Relaxed structures from a DFT study of the ligand transfer Cl* + H(Me2amd) → Me2amd* + HCl (Me2amd = N,N'-dimethylacetamidinate), which hands Me2amd to a top Cu atom (originally bonded to 3 Cl) on CuCl(110)

They can include metastable forms and reference structures, such as a clean host or a free molecule. Learned potentials proposed many of the starting structures, and made any amorphous part.

A slab (40 Cl and 40 Cu atoms), relaxed in r2SCAN+rVV10 with the first 32 atoms held:
80
Lattice="13.0353 0 0 -4.3451 12.2898 0 0 0 25" pbc="T T F"
Cl 12.092 0.632 6
Cl 7.573 3.756 6.148
Cl -0.889 9.803 6.06
Cl 0.627 3.82 6.333
Cl 3.107 6.953 6.313
Cl 5.099 0.715 6.448
Cl 9.608 7.147 6.45
Cl 5.309 10.296 6.463
Cu 8.016 5.711 7.099
Cu 1.366 5.764 7.077
Cu 10.294 0.225 7.223
Cu 11.758 2.483 7.181
Cu 5.871 2.699 7.224
Cu 3.611 8.974 7.188
Cu -2.691 9.455 7.329
Cu -1.094 11.67 7.266
Cu 2.145 3.43 7.918
Cu 6.045 8.844 7.964
Cu 6.531 0.424 8.143
Cu -1.965 7.074 8.071
Cl 1.945 0.923 8.221
Cl 4.275 4.064 8.2
Cu 4.342 6.754 8.201
Cu 12.612 0.35 8.257
Cu 8.169 3.28 8.26
Cl 10.572 4.003 8.264
Cu -0.366 9.421 8.283
Cl 8.449 10.142 8.255
Cl 1.986 10.181 8.281
Cl 8.697 0.835 8.622
Cl 6.624 6.789 8.587
Cl 0.17 7.002 8.607
Cu 11.756 2.783 9.73
Cu 5.507 2.938 9.754
Cu 3.272 9.054 9.761
Cu -1.287 12.085 9.824
Cu -3.193 9.369 9.865
Cl 0.972 3.737 10.02
Cl 5.422 9.915 10.127
Cl 5.305 0.698 10.193
Cl 9.87 6.976 10.185
Cl 3.236 6.84 10.269
Cl 11.874 0.632 10.381
Cl 7.584 3.809 10.369
Cl -1.022 9.909 10.413
Cu 1.102 5.913 10.73
Cu 5.307 12.113 10.716
Cu 7.872 6.077 10.779
Cl 2.266 0.775 11.914
Cl 4.295 3.724 11.857
Cl 11.069 3.878 11.927
Cl 2.266 10.036 11.94
Cl 8.65 9.965 11.956
Cu 1.851 3.568 12.076
Cl 6.326 7.001 12.197
Cu 6.283 9.5 12.181
Cu 6.095 0.19 12.267
Cl 8.433 0.879 12.287
Cu 10.497 6.25 12.272
Cl -0.145 7.033 12.272
Cu 8.929 4.011 12.433
Cu 3.951 5.871 12.382
Cu 0.194 0.314 12.474
Cu 0.191 9.539 12.577
Cu 5.368 11.631 13.237
Cu -0.495 2.659 13.297
Cu 5.733 2.708 13.3
Cu 1.549 5.839 13.261
Cu 8.161 6.333 13.289
Cu 9.707 8.536 13.26
Cu 3.94 9.38 13.252
Cu -0.641 11.886 13.277
Cl 11.674 0.698 13.973
Cl 7.406 4.037 14.017
Cl 3.224 7.2 14.009
Cl -1.425 9.916 14.04
Cl 1.2 3.796 14.204
Cl 5.326 0.762 14.307
Cl 5.784 9.8 14.421
Cl 9.99 6.735 14.501

A slab (4 C, 40 Cl, 40 Cu, 10 H and 2 N atoms), relaxed in r2SCAN+rVV10 with the first 32 atoms held:
96
Lattice="13.0353 0 0 -4.3451 12.2898 0 0 0 25" pbc="T T F"
Cl 12.092 0.632 6
Cl 7.573 3.756 6.148
Cl -0.889 9.803 6.06
Cl 0.627 3.82 6.333
Cl 3.107 6.953 6.313
Cl 5.099 0.715 6.448
Cl 9.608 7.147 6.45
Cl 5.309 10.296 6.463
Cu 8.016 5.711 7.099
Cu 1.366 5.764 7.077
Cu 10.294 0.225 7.223
Cu 11.758 2.483 7.181
Cu 5.871 2.699 7.224
Cu 3.611 8.974 7.188
Cu -2.691 9.455 7.329
Cu -1.094 11.67 7.266
Cu 2.145 3.43 7.918
Cu 6.045 8.844 7.964
Cu 6.531 0.424 8.143
Cu -1.965 7.074 8.071
Cl 1.945 0.923 8.221
Cl 4.275 4.064 8.2
Cu 4.342 6.754 8.201
Cu 12.612 0.35 8.257
Cu 8.169 3.28 8.26
Cl 10.572 4.003 8.264
Cu -0.366 9.421 8.283
Cl 8.449 10.142 8.255
Cl 1.986 10.181 8.281
Cl 8.697 0.835 8.622
Cl 6.624 6.789 8.587
Cl 0.17 7.002 8.607
Cu 11.827 2.817 9.718
Cu 5.578 2.909 9.698
Cu 3.277 8.967 9.702
Cu -3.211 9.327 9.86
Cu -1.243 12.251 9.907
Cl 0.986 3.748 10.068
Cl 5.42 9.908 10.121
Cl 5.335 0.699 10.206
Cl 9.837 6.975 10.174
Cl 3.293 6.8 10.314
Cl 11.874 0.649 10.384
Cl 7.593 3.836 10.369
Cl -1.069 9.999 10.374
Cu 1.138 5.965 10.672
Cu 5.307 12.09 10.723
Cu 7.831 6.11 10.823
Cl 4.398 3.694 11.816
Cl 10.965 3.896 11.875
Cl 2.272 9.934 11.876
Cl 2.233 0.84 12
Cl 8.63 9.98 11.958
Cu 2.117 3.737 12.112
Cl -0.194 7.092 12.18
Cu 6.281 9.501 12.183
Cl 8.454 0.866 12.282
Cu 10.466 6.26 12.267
Cl 6.32 7.032 12.256
Cu 1.815 12.168 12.26
Cu 0.142 0.284 12.437
Cu 8.836 3.984 12.459
Cu 0.133 9.575 12.492
Cu 3.985 5.697 12.669
Cu 1.504 5.955 13.213
Cu 9.671 8.538 13.24
Cu 3.949 9.422 13.234
Cu 5.368 11.622 13.25
Cu -0.784 2.594 13.265
Cu 8.159 6.303 13.347
Cu -0.541 11.902 13.294
Cl 11.685 0.614 14.048
Cu 4.985 3.609 14.001
Cl 0.877 3.916 14.004
Cl 3.175 7.236 14.034
Cl -1.432 9.985 14.024
Cl 5.395 0.96 14.058
Cl 7.379 4.137 14.085
Cl 10.031 6.782 14.504
Cl 5.757 9.787 14.454
H 3.357 1.896 14.897
H 1.752 0.466 15.579
N 4.271 3.999 15.733
N 2.917 2.152 15.771
H 5.591 5.608 15.785
H 0.844 1.884 16.107
C 1.796 1.354 16.209
C 3.338 3.3 16.325
C 4.809 5.18 16.408
H 4.051 5.952 16.555
H 1.913 1.027 17.245
H 5.256 4.925 17.374
H 1.602 3.736 17.472
C 2.684 3.685 17.614
H 3.031 4.645 17.978
H 2.874 2.929 18.379

A slab (4 C, 40 Cl, 40 Cu, 10 H and 2 N atoms), relaxed in r2SCAN+rVV10 with the first 32 atoms held:
96
Lattice="13.0353 0 0 -4.3451 12.2898 0 0 0 25" pbc="T T F"
Cl 12.092 0.632 6
Cl 7.573 3.756 6.148
Cl -0.889 9.803 6.06
Cl 0.627 3.82 6.333
Cl 3.107 6.953 6.313
Cl 5.099 0.715 6.448
Cl 9.608 7.147 6.45
Cl 5.309 10.296 6.463
Cu 8.016 5.711 7.099
Cu 1.366 5.764 7.077
Cu 10.294 0.225 7.223
Cu 11.758 2.483 7.181
Cu 5.871 2.699 7.224
Cu 3.611 8.974 7.188
Cu -2.691 9.455 7.329
Cu -1.094 11.67 7.266
Cu 2.145 3.43 7.918
Cu 6.045 8.844 7.964
Cu 6.531 0.424 8.143
Cu -1.965 7.074 8.071
Cl 1.945 0.923 8.221
Cl 4.275 4.064 8.2
Cu 4.342 6.754 8.201
Cu 12.612 0.35 8.257
Cu 8.169 3.28 8.26
Cl 10.572 4.003 8.264
Cu -0.366 9.421 8.283
Cl 8.449 10.142 8.255
Cl 1.986 10.181 8.281
Cl 8.697 0.835 8.622
Cl 6.624 6.789 8.587
Cl 0.17 7.002 8.607
Cu 11.899 2.849 9.704
Cu 5.664 2.89 9.67
Cu 3.296 8.994 9.705
Cu -3.21 9.318 9.855
Cu -1.226 12.269 9.909
Cl 1.032 3.756 10.104
Cl 5.42 9.925 10.129
Cl 5.335 0.701 10.219
Cl 9.833 6.978 10.185
Cl 3.269 6.824 10.31
Cl 11.838 0.665 10.367
Cl 7.64 3.85 10.373
Cl -1.079 10.011 10.375
Cu 1.102 5.961 10.7
Cu 5.263 12.116 10.733
Cu 7.809 6.133 10.826
Cl 4.429 3.768 11.687
Cl 11.042 3.934 11.841
Cl 2.256 9.98 11.87
Cl 2.171 0.896 11.966
Cl 8.603 9.992 11.95
Cu 2.195 3.588 12.23
Cl -0.179 7.106 12.213
Cu 6.25 9.499 12.196
Cl 8.394 0.862 12.304
Cu 10.506 6.306 12.285
Cl 6.321 7.038 12.294
Cu 0.09 0.257 12.406
Cu 1.72 12.177 12.363
Cu 8.949 3.978 12.472
Cu 0.136 9.69 12.518
Cu 3.876 5.757 12.571
Cu 1.442 5.838 13.24
Cu 9.644 8.553 13.237
Cu 3.907 9.417 13.24
Cu 5.344 11.636 13.249
Cu -0.855 2.56 13.251
Cu 8.194 6.264 13.341
Cu -0.663 11.964 13.34
Cu 4.449 3.537 13.862
Cl 0.864 3.809 14.046
Cl 3.084 7.247 14.018
Cl -1.475 10.007 14.013
Cl 11.658 0.584 14.051
Cl 5.227 1.077 14.06
Cl 7.48 4.12 14.057
Cl 10.039 6.828 14.524
Cl 5.71 9.797 14.461
H 5.644 5.462 14.983
H 2.874 2.058 15.547
N 4.046 3.777 15.693
N 5.33 5.654 15.926
H 6.539 7.312 15.863
C 3.195 2.763 16.31
C 4.461 4.772 16.434
C 5.826 6.859 16.55
H 5.032 7.587 16.731
H 2.296 3.196 16.758
H 3.737 2.199 17.076
H 6.352 6.649 17.484
C 3.999 4.952 17.844
H 2.915 5.074 17.864
H 4.455 5.814 18.319
H 4.232 4.062 18.431

A slab (4 C, 40 Cl, 40 Cu, 10 H and 2 N atoms), relaxed in r2SCAN+rVV10 with the first 32 atoms held:
96
Lattice="13.0353 0 0 -4.3451 12.2898 0 0 0 25" pbc="T T F"
Cl 12.092 0.632 6
Cl 7.573 3.756 6.148
Cl -0.889 9.803 6.06
Cl 0.627 3.82 6.333
Cl 3.107 6.953 6.313
Cl 5.099 0.715 6.448
Cl 9.608 7.147 6.45
Cl 5.309 10.296 6.463
Cu 8.016 5.711 7.099
Cu 1.366 5.764 7.077
Cu 10.294 0.225 7.223
Cu 11.758 2.483 7.181
Cu 5.871 2.699 7.224
Cu 3.611 8.974 7.188
Cu -2.691 9.455 7.329
Cu -1.094 11.67 7.266
Cu 2.145 3.43 7.918
Cu 6.045 8.844 7.964
Cu 6.531 0.424 8.143
Cu -1.965 7.074 8.071
Cl 1.945 0.923 8.221
Cl 4.275 4.064 8.2
Cu 4.342 6.754 8.201
Cu 12.612 0.35 8.257
Cu 8.169 3.28 8.26
Cl 10.572 4.003 8.264
Cu -0.366 9.421 8.283
Cl 8.449 10.142 8.255
Cl 1.986 10.181 8.281
Cl 8.697 0.835 8.622
Cl 6.624 6.789 8.587
Cl 0.17 7.002 8.607
Cu 11.793 2.775 9.71
Cu 5.435 2.932 9.784
Cu 3.232 9.027 9.765
Cu -1.247 12.108 9.821
Cu -3.191 9.405 9.873
Cl 0.972 3.722 10.048
Cl 5.413 9.867 10.122
Cl 5.319 0.691 10.184
Cl 9.844 7.001 10.157
Cl 3.273 6.814 10.287
Cl 11.929 0.632 10.403
Cl 7.546 3.8 10.363
Cl -1.026 9.928 10.413
Cu 1.151 5.903 10.68
Cu 7.857 6.064 10.741
Cu 5.416 12.058 10.667
Cl 2.235 0.824 11.855
Cl 10.942 3.872 11.864
Cl 2.214 9.966 11.918
Cl 4.418 3.623 11.984
Cl 8.628 9.943 11.97
Cu 6.39 0.14 12.132
Cu 2.14 3.619 12.056
Cl 8.576 0.865 12.244
Cu 10.513 6.251 12.225
Cl -0.188 6.99 12.205
Cl 6.318 6.958 12.208
Cu 6.28 9.42 12.173
Cu 8.803 4.137 12.416
Cu 3.865 5.718 12.399
Cu 0.112 9.359 12.511
Cu 0.271 0.215 12.65
Cu -0.861 2.515 13.236
Cu 1.493 5.803 13.24
Cu 8.225 6.557 13.208
Cu 3.901 9.361 13.211
Cu 5.376 11.53 13.217
Cu 9.849 8.61 13.27
Cu 6.231 2.235 13.689
Cu 2.54 0.092 13.959
Cl 0.862 3.764 13.964
Cl 3.169 7.135 13.978
Cl -1.423 9.983 13.988
Cl 5.232 0.37 14.053
Cl 11.644 0.54 14.058
Cl 7.424 3.968 14.128
Cl 5.715 9.692 14.43
Cl 10.001 6.722 14.477
H 3.608 2.232 14.704
H 4.51 4.22 15.316
N 3.337 2.555 15.624
N 2.057 0.659 15.726
H 2.893 4.608 15.91
H -3.319 11.151 15.898
C 3.721 3.897 15.995
C 2.448 1.779 16.27
C -3.168 12.059 16.48
H 0.193 0.213 16.654
H 4.12 3.934 17.011
H -2.731 11.768 17.44
H 1.634 3.309 17.508
C 1.981 2.278 17.601
H 1.173 1.674 17.999
H 2.804 2.277 18.319

A slab (4 C, 39 Cl, 40 Cu, 9 H and 2 N atoms), relaxed in r2SCAN+rVV10 with the first 32 atoms held:
94
Lattice="13.0353 0 0 -4.3451 12.2898 0 0 0 25" pbc="T T F"
Cl 12.092 0.632 6
Cl 7.573 3.756 6.148
Cl -0.889 9.803 6.06
Cl 0.627 3.82 6.333
Cl 3.107 6.953 6.313
Cl 5.099 0.715 6.448
Cl 9.608 7.147 6.45
Cl 5.309 10.296 6.463
Cu 8.016 5.711 7.099
Cu 1.366 5.764 7.077
Cu 10.294 0.225 7.223
Cu 11.758 2.483 7.181
Cu 5.871 2.699 7.224
Cu 3.611 8.974 7.188
Cu -2.691 9.455 7.329
Cu -1.094 11.67 7.266
Cu 2.145 3.43 7.918
Cu 6.045 8.844 7.964
Cu 6.531 0.424 8.143
Cu -1.965 7.074 8.071
Cl 1.945 0.923 8.221
Cl 4.275 4.064 8.2
Cu 4.342 6.754 8.201
Cu 12.612 0.35 8.257
Cu 8.169 3.28 8.26
Cl 10.572 4.003 8.264
Cu -0.366 9.421 8.283
Cl 8.449 10.142 8.255
Cl 1.986 10.181 8.281
Cl 8.697 0.835 8.622
Cl 6.624 6.789 8.587
Cl 0.17 7.002 8.607
Cu 5.574 2.838 9.696
Cu 11.911 2.97 9.757
Cu 3.291 9.103 9.766
Cu -3.079 9.5 9.846
Cu -1.497 11.897 9.802
Cl 1.042 3.773 10.081
Cl 5.459 9.923 10.118
Cl 3.183 6.868 10.216
Cl 9.847 7.023 10.177
Cl 11.827 0.739 10.323
Cl 5.305 0.687 10.415
Cl 7.606 3.825 10.357
Cl -0.904 9.865 10.48
Cu 0.992 5.956 10.736
Cu 7.854 6.101 10.772
Cu 5.327 12.057 10.808
Cl 4.45 4.048 11.621
Cl 1.923 0.73 11.781
Cl 10.919 3.902 11.922
Cl 2.447 9.88 11.935
Cl 8.705 9.912 11.932
Cu 2.324 3.621 12.159
Cl 6.383 7.027 12.235
Cu 6.307 9.568 12.185
Cu 4.005 6.32 12.286
Cu 10.437 6.331 12.26
Cl -0.174 7.005 12.337
Cu 8.387 12.202 12.335
Cl 8.657 0.955 12.389
Cu 8.791 3.434 12.476
Cu 5.661 0.42 12.572
Cu 0.423 10.093 12.697
Cu 12.112 2.549 13.214
Cu 1.57 5.851 13.219
Cu 3.291 1.283 13.337
Cu 8.073 5.757 13.281
Cu 3.856 8.78 13.306
Cu 5.903 11.872 13.266
Cu 5.128 2.876 13.389
Cu -2.815 8.907 13.377
Cl 0.959 3.719 13.911
Cl 7.205 3.782 14.033
Cl -1.23 10.315 14.059
H 3.226 11.312 14.105
Cl 12.005 0.658 14.332
Cl 3.28 6.827 14.345
Cl 9.702 6.938 14.302
Cl 5.607 9.85 14.301
N 5.91 0.213 14.44
N 4.317 1.816 14.879
C 2.548 11.541 14.919
H 2.081 10.603 15.245
C 5.178 0.856 15.316
H 3.192 3.504 15.363
H 3.147 11.943 15.74
C 3.667 2.675 15.882
H 2.889 2.147 16.44
H 4.398 3.088 16.582
C 5.289 0.571 16.782
H 1.189 11.816 16.954
H 6.083 1.179 17.226
H 4.363 0.803 17.3

A slab (4 C, 40 Cl, 40 Cu, 10 H and 2 N atoms), relaxed in r2SCAN+rVV10 with the first 32 atoms held:
96
Lattice="13.0353 0 0 -4.3451 12.2898 0 0 0 25" pbc="T T F"
Cl 12.092 0.632 6
Cl 7.573 3.756 6.148
Cl -0.889 9.803 6.06
Cl 0.627 3.82 6.333
Cl 3.107 6.953 6.313
Cl 5.099 0.715 6.448
Cl 9.608 7.147 6.45
Cl 5.309 10.296 6.463
Cu 8.016 5.711 7.099
Cu 1.366 5.764 7.077
Cu 10.294 0.225 7.223
Cu 11.758 2.483 7.181
Cu 5.871 2.699 7.224
Cu 3.611 8.974 7.188
Cu -2.691 9.455 7.329
Cu -1.094 11.67 7.266
Cu 2.145 3.43 7.918
Cu 6.045 8.844 7.964
Cu 6.531 0.424 8.143
Cu -1.965 7.074 8.071
Cl 1.945 0.923 8.221
Cl 4.275 4.064 8.2
Cu 4.342 6.754 8.201
Cu 12.612 0.35 8.257
Cu 8.169 3.28 8.26
Cl 10.572 4.003 8.264
Cu -0.366 9.421 8.283
Cl 8.449 10.142 8.255
Cl 1.986 10.181 8.281
Cl 8.697 0.835 8.622
Cl 6.624 6.789 8.587
Cl 0.17 7.002 8.607
Cu 11.829 2.816 9.718
Cu 5.574 2.91 9.7
Cu 3.278 8.967 9.703
Cu -3.21 9.327 9.859
Cu -1.245 12.25 9.907
Cl 0.986 3.747 10.069
Cl 5.42 9.906 10.122
Cl 5.334 0.7 10.205
Cl 9.836 6.977 10.174
Cl 3.293 6.798 10.313
Cl 11.875 0.649 10.384
Cl 7.59 3.835 10.369
Cl -1.07 9.999 10.375
Cu 1.135 5.964 10.673
Cu 5.308 12.089 10.721
Cu 7.831 6.109 10.823
Cl 4.397 3.693 11.819
Cl 10.966 3.897 11.874
Cl 2.272 9.935 11.874
Cl 2.235 0.84 12.001
Cl 8.631 9.982 11.956
Cu 2.115 3.734 12.114
Cl -0.195 7.093 12.18
Cu 6.282 9.499 12.182
Cl 8.455 0.867 12.281
Cu 10.465 6.26 12.267
Cl 6.321 7.032 12.257
Cu 1.818 12.171 12.257
Cu 0.142 0.287 12.439
Cu 8.836 3.986 12.456
Cu 0.134 9.575 12.49
Cu 3.978 5.698 12.663
Cu 1.501 5.953 13.215
Cu 9.673 8.542 13.24
Cu 3.949 9.42 13.233
Cu 5.369 11.621 13.248
Cu -0.787 2.594 13.264
Cu 8.157 6.302 13.347
Cu -0.537 11.903 13.292
Cl 11.683 0.613 14.047
Cu 4.994 3.611 14.003
Cl 0.876 3.914 14.007
Cl 3.173 7.236 14.031
Cl -1.431 9.986 14.023
Cl 5.401 0.958 14.06
Cl 7.381 4.135 14.086
Cl 10.028 6.784 14.503
Cl 5.757 9.786 14.454
H 3.376 1.888 14.905
H 1.788 0.442 15.597
N 4.272 4.001 15.733
N 2.922 2.151 15.77
H 5.617 5.588 15.814
H 0.847 1.857 16.074
C 1.806 1.345 16.206
C 3.334 3.304 16.32
C 4.808 5.178 16.415
H 4.057 5.965 16.53
H 1.91 1.046 17.251
H 5.217 4.927 17.398
H 1.585 3.649 17.482
C 2.669 3.698 17.601
H 2.939 4.702 17.906
H 2.939 3.005 18.4

A slab (4 C, 40 Cl, 40 Cu, 10 H and 2 N atoms), relaxed in r2SCAN+rVV10 with the first 32 atoms held:
96
Lattice="13.0353 0 0 -4.3451 12.2898 0 0 0 25" pbc="T T F"
Cl 12.092 0.632 6
Cl 7.573 3.756 6.148
Cl -0.889 9.803 6.06
Cl 0.627 3.82 6.333
Cl 3.107 6.953 6.313
Cl 5.099 0.715 6.448
Cl 9.608 7.147 6.45
Cl 5.309 10.296 6.463
Cu 8.016 5.711 7.099
Cu 1.366 5.764 7.077
Cu 10.294 0.225 7.223
Cu 11.758 2.483 7.181
Cu 5.871 2.699 7.224
Cu 3.611 8.974 7.188
Cu -2.691 9.455 7.329
Cu -1.094 11.67 7.266
Cu 2.145 3.43 7.918
Cu 6.045 8.844 7.964
Cu 6.531 0.424 8.143
Cu -1.965 7.074 8.071
Cl 1.945 0.923 8.221
Cl 4.275 4.064 8.2
Cu 4.342 6.754 8.201
Cu 12.612 0.35 8.257
Cu 8.169 3.28 8.26
Cl 10.572 4.003 8.264
Cu -0.366 9.421 8.283
Cl 8.449 10.142 8.255
Cl 1.986 10.181 8.281
Cl 8.697 0.835 8.622
Cl 6.624 6.789 8.587
Cl 0.17 7.002 8.607
Cu 11.898 2.848 9.703
Cu 5.665 2.89 9.669
Cu 3.293 8.992 9.705
Cu -3.21 9.32 9.856
Cu -1.228 12.264 9.907
Cl 1.032 3.756 10.103
Cl 5.419 9.924 10.129
Cl 5.334 0.701 10.219
Cl 9.833 6.979 10.186
Cl 3.27 6.823 10.311
Cl 11.837 0.665 10.366
Cl 7.642 3.85 10.374
Cl -1.077 10.009 10.376
Cu 1.102 5.963 10.698
Cu 5.259 12.116 10.731
Cu 7.811 6.131 10.828
Cl 4.432 3.767 11.689
Cl 11.041 3.935 11.84
Cl 2.258 9.978 11.871
Cl 8.605 9.992 11.95
Cl 2.169 0.895 11.963
Cu 2.196 3.583 12.226
Cl -0.177 7.107 12.213
Cu 6.254 9.497 12.195
Cl 8.395 0.863 12.304
Cu 10.505 6.305 12.285
Cl 6.323 7.036 12.295
Cu 0.087 0.257 12.403
Cu 1.716 12.174 12.36
Cu 8.949 3.972 12.474
Cu 0.137 9.687 12.52
Cu 3.883 5.754 12.577
Cu -0.855 2.561 13.249
Cu 1.447 5.836 13.236
Cu 9.649 8.556 13.239
Cu 3.911 9.416 13.239
Cu 5.346 11.636 13.247
Cu 8.193 6.26 13.343
Cu -0.666 11.964 13.337
Cu 4.444 3.526 13.863
Cl 0.864 3.809 14.042
Cl 3.087 7.246 14.017
Cl -1.473 10.007 14.015
Cl 11.659 0.585 14.052
Cl 5.226 1.075 14.058
Cl 7.483 4.116 14.062
Cl 10.04 6.827 14.522
Cl 5.714 9.798 14.46
H 5.648 5.445 14.993
H 2.869 2.047 15.549
N 4.037 3.768 15.694
N 5.324 5.643 15.931
H 6.517 7.313 15.862
C 3.183 2.757 16.311
C 4.446 4.766 16.434
C 5.798 6.863 16.544
H 2.28 3.192 16.748
H 4.992 7.585 16.702
H 3.719 2.198 17.084
H 6.309 6.672 17.49
C 3.968 4.957 17.837
H 2.886 5.106 17.84
H 4.436 5.809 18.319
H 4.17 4.063 18.428

A slab (4 C, 40 Cl, 40 Cu, 10 H and 2 N atoms), relaxed in r2SCAN+rVV10 with the first 32 atoms held:
96
Lattice="13.0353 0 0 -4.3451 12.2898 0 0 0 25" pbc="T T F"
Cl 12.092 0.632 6
Cl 7.573 3.756 6.148
Cl -0.889 9.803 6.06
Cl 0.627 3.82 6.333
Cl 3.107 6.953 6.313
Cl 5.099 0.715 6.448
Cl 9.608 7.147 6.45
Cl 5.309 10.296 6.463
Cu 8.016 5.711 7.099
Cu 1.366 5.764 7.077
Cu 10.294 0.225 7.223
Cu 11.758 2.483 7.181
Cu 5.871 2.699 7.224
Cu 3.611 8.974 7.188
Cu -2.691 9.455 7.329
Cu -1.094 11.67 7.266
Cu 2.145 3.43 7.918
Cu 6.045 8.844 7.964
Cu 6.531 0.424 8.143
Cu -1.965 7.074 8.071
Cl 1.945 0.923 8.221
Cl 4.275 4.064 8.2
Cu 4.342 6.754 8.201
Cu 12.612 0.35 8.257
Cu 8.169 3.28 8.26
Cl 10.572 4.003 8.264
Cu -0.366 9.421 8.283
Cl 8.449 10.142 8.255
Cl 1.986 10.181 8.281
Cl 8.697 0.835 8.622
Cl 6.624 6.789 8.587
Cl 0.17 7.002 8.607
Cu 11.789 2.771 9.71
Cu 5.439 2.929 9.78
Cu 3.235 9.033 9.766
Cu -1.244 12.112 9.821
Cu -3.194 9.387 9.87
Cl 0.965 3.721 10.046
Cl 5.415 9.866 10.123
Cl 5.323 0.691 10.187
Cl 9.842 6.993 10.16
Cl 3.272 6.819 10.285
Cl 11.929 0.63 10.403
Cl 7.546 3.801 10.364
Cl -1.029 9.928 10.412
Cu 1.158 5.901 10.687
Cu 7.852 6.066 10.748
Cu 5.42 12.056 10.672
Cl 2.234 0.826 11.849
Cl 10.933 3.867 11.868
Cl 2.215 9.965 11.92
Cl 4.411 3.625 11.976
Cl 8.629 9.938 11.97
Cu 6.39 0.138 12.139
Cu 2.133 3.628 12.054
Cl 8.577 0.861 12.248
Cu 10.512 6.247 12.229
Cl -0.191 6.99 12.201
Cl 6.318 6.96 12.213
Cu 6.282 9.42 12.175
Cu 8.797 4.136 12.429
Cu 3.842 5.717 12.392
Cu 0.111 9.363 12.508
Cu 0.276 0.212 12.655
Cu -0.868 2.513 13.237
Cu 8.224 6.558 13.214
Cu 3.901 9.36 13.212
Cu 5.382 11.529 13.222
Cu 1.48 5.805 13.252
Cu 9.851 8.607 13.274
Cu 6.228 2.231 13.701
Cu 2.556 0.084 13.943
Cl 0.856 3.762 13.966
Cl 3.163 7.131 13.98
Cl -1.423 9.976 13.99
Cl 5.232 0.364 14.06
Cl 11.65 0.537 14.063
Cl 7.409 3.97 14.133
Cl 5.714 9.689 14.434
Cl 10.001 6.716 14.48
H 3.569 2.253 14.68
H 4.316 4.309 15.164
N 3.331 2.559 15.615
N 2.068 0.652 15.708
H -3.472 11.243 15.826
C 3.705 3.911 15.974
H 2.837 4.566 16.089
C 2.47 1.76 16.27
C -3.157 12.062 16.469
H 0.286 0.287 16.813
H 4.306 3.939 16.885
H -2.647 11.628 17.336
C 2.005 2.186 17.626
H 0.949 2.467 17.579
H 2.567 3.034 18.006
H 2.088 1.362 18.334

A slab (4 C, 39 Cl, 40 Cu, 9 H and 2 N atoms), relaxed in r2SCAN+rVV10 with the first 32 atoms held:
94
Lattice="13.0353 0 0 -4.3451 12.2898 0 0 0 25" pbc="T T F"
Cl 12.092 0.632 6
Cl 7.573 3.756 6.148
Cl -0.889 9.803 6.06
Cl 0.627 3.82 6.333
Cl 3.107 6.953 6.313
Cl 5.099 0.715 6.448
Cl 9.608 7.147 6.45
Cl 5.309 10.296 6.463
Cu 8.016 5.711 7.099
Cu 1.366 5.764 7.077
Cu 10.294 0.225 7.223
Cu 11.758 2.483 7.181
Cu 5.871 2.699 7.224
Cu 3.611 8.974 7.188
Cu -2.691 9.455 7.329
Cu -1.094 11.67 7.266
Cu 2.145 3.43 7.918
Cu 6.045 8.844 7.964
Cu 6.531 0.424 8.143
Cu -1.965 7.074 8.071
Cl 1.945 0.923 8.221
Cl 4.275 4.064 8.2
Cu 4.342 6.754 8.201
Cu 12.612 0.35 8.257
Cu 8.169 3.28 8.26
Cl 10.572 4.003 8.264
Cu -0.366 9.421 8.283
Cl 8.449 10.142 8.255
Cl 1.986 10.181 8.281
Cl 8.697 0.835 8.622
Cl 6.624 6.789 8.587
Cl 0.17 7.002 8.607
Cu 11.762 2.799 9.739
Cu 5.508 2.892 9.723
Cu 3.274 8.925 9.653
Cu -1.094 12.111 9.757
Cu -3.161 9.392 9.861
Cl 0.971 3.761 10.009
Cl 5.343 9.902 10.138
Cl 5.366 0.712 10.231
Cl 9.868 6.987 10.185
Cl 3.221 6.793 10.31
Cl 11.86 0.637 10.373
Cl 7.56 3.849 10.351
Cl -1.017 9.93 10.431
Cu 1.012 5.934 10.741
Cu 5.284 12.098 10.673
Cu 7.86 6.113 10.775
Cl 2.187 0.847 11.731
Cl 11.05 3.845 11.949
Cl 8.577 9.974 11.929
Cu 1.872 3.575 12.049
Cl 4.365 3.636 12.007
Cl 2.123 10.298 12.099
Cl 8.485 0.951 12.219
Cl 6.301 7.051 12.187
Cu 6.211 9.51 12.195
Cu 10.514 6.265 12.279
Cl -0.196 7.001 12.307
Cu 0.167 0.2 12.416
Cu 8.902 4.05 12.419
Cu 3.967 5.788 12.445
Cu 0.095 10.34 12.899
Cu 1.509 5.816 13.245
Cu 9.714 8.571 13.241
Cu 5.374 11.696 13.202
Cu 1.809 12.287 13.155
Cu -0.491 2.626 13.268
Cu 8.16 6.384 13.265
Cu 3.83 9.459 13.279
Cu 3.576 0.54 13.373
Cu 5.603 2.411 13.447
Cl 7.309 4.154 13.935
Cl 3.181 7.239 13.947
Cl 11.745 0.666 14.017
Cl -1.673 10.075 14.065
Cl 1.225 3.747 14.192
Cl 5.696 9.872 14.427
Cl 9.961 6.763 14.507
H 8.192 1.551 14.648
N 6.159 1.083 14.813
N 3.919 0.699 15.218
C 7.493 1.243 15.417
H 1.867 0.498 15.497
C 5.122 0.866 15.687
H 7.852 0.302 15.848
C 2.77 0.537 16.104
H 7.502 2.017 16.186
H -1.526 11.895 16.674
H 2.674 1.381 16.792
C 5.407 0.845 17.157
H 6.25 0.191 17.377
H 5.68 1.844 17.505
H 4.546 0.507 17.724
